Relaxed crystal structures

Sn3Sb2Te2 (R-3m), relaxed in r2SCAN:
{"group": "R-3m", "cell": {"a": 4.394, "c": 38.209}, "sites": [["Sn", "3a", 0, 0, 0], ["Te", "6c", 0, 0, 0.2857], ["Sn", "6c", 0, 0, 0.433], ["Sb", "6c", 0, 0, 0.1408]]}

In2SnSb2Te2 (R-3m), no spin, relaxed in r2SCAN:
{"group": "R-3m", "cell": {"a": 4.444, "c": 38.215}, "sites": [["Sn", "3a", 0, 0, 0], ["Te", "6c", 0, 0, 0.2845], ["In", "6c", 0, 0, 0.4286], ["Sb", "6c", 0, 0, 0.1466]]}

In2Sb4Te (R-3m), relaxed in r2SCAN:
{"group": "R-3m", "cell": {"a": 4.393, "c": 38.658}, "sites": [["Te", "3a", 0, 0, 0], ["In", "6c", 0, 0, 0.2865], ["Sb", "6c", 0, 0, 0.4322], ["Sb", "6c", 0, 0, 0.1387]]}

Pb2Sn2Sb2Te (R-3m), relaxed in r2SCAN:
{"group": "R-3m", "cell": {"a": 4.478, "c": 38.803}, "sites": [["Te", "3a", 0, 0, 0], ["Pb", "6c", 0, 0, 0.2836], ["Sb", "6c", 0, 0, 0.4346], ["Sn", "6c", 0, 0, 0.1397]]}

Pb4Bi2Te (R-3m), relaxed in r2SCAN:
{"group": "R-3m", "cell": {"a": 4.673, "c": 39.048}, "sites": [["Te", "3a", 0, 0, 0], ["Pb", "6c", 0, 0, 0.2866], ["Bi", "6c", 0, 0, 0.4298], ["Pb", "6c", 0, 0, 0.1371]]}

Pb5Te2 (R-3m), relaxed in r2SCAN:
{"group": "R-3m", "cell": {"a": 4.665, "c": 39.985}, "sites": [["Pb", "3a", 0, 0, 0], ["Pb", "6c", 0, 0, 0.2943], ["Te", "6c", 0, 0, 0.4312], ["Pb", "6c", 0, 0, 0.135]]}

Pb4Sb2Te (R-3m), relaxed in r2SCAN:
{"group": "R-3m", "cell": {"a": 4.591, "c": 39.12}, "sites": [["Te", "3a", 0, 0, 0], ["Pb", "6c", 0, 0, 0.2855], ["Sb", "6c", 0, 0, 0.4297], ["Pb", "6c", 0, 0, 0.1355]]}

In2Pb2Bi2Te (R-3m), relaxed in r2SCAN:
{"group": "R-3m", "cell": {"a": 4.538, "c": 38.829}, "sites": [["Te", "3a", 0, 0, 0], ["Pb", "6c", 0, 0, 0.2837], ["Bi", "6c", 0, 0, 0.4349], ["In", "6c", 0, 0, 0.1409]]}

Sn4As2Te (R-3m), relaxed in r2SCAN:
{"group": "R-3m", "cell": {"a": 4.257, "c": 36.715}, "sites": [["Te", "3a", 0, 0, 0], ["Sn", "6c", 0, 0, 0.2806], ["As", "6c", 0, 0, 0.4321], ["Sn", "6c", 0, 0, 0.1371]]}
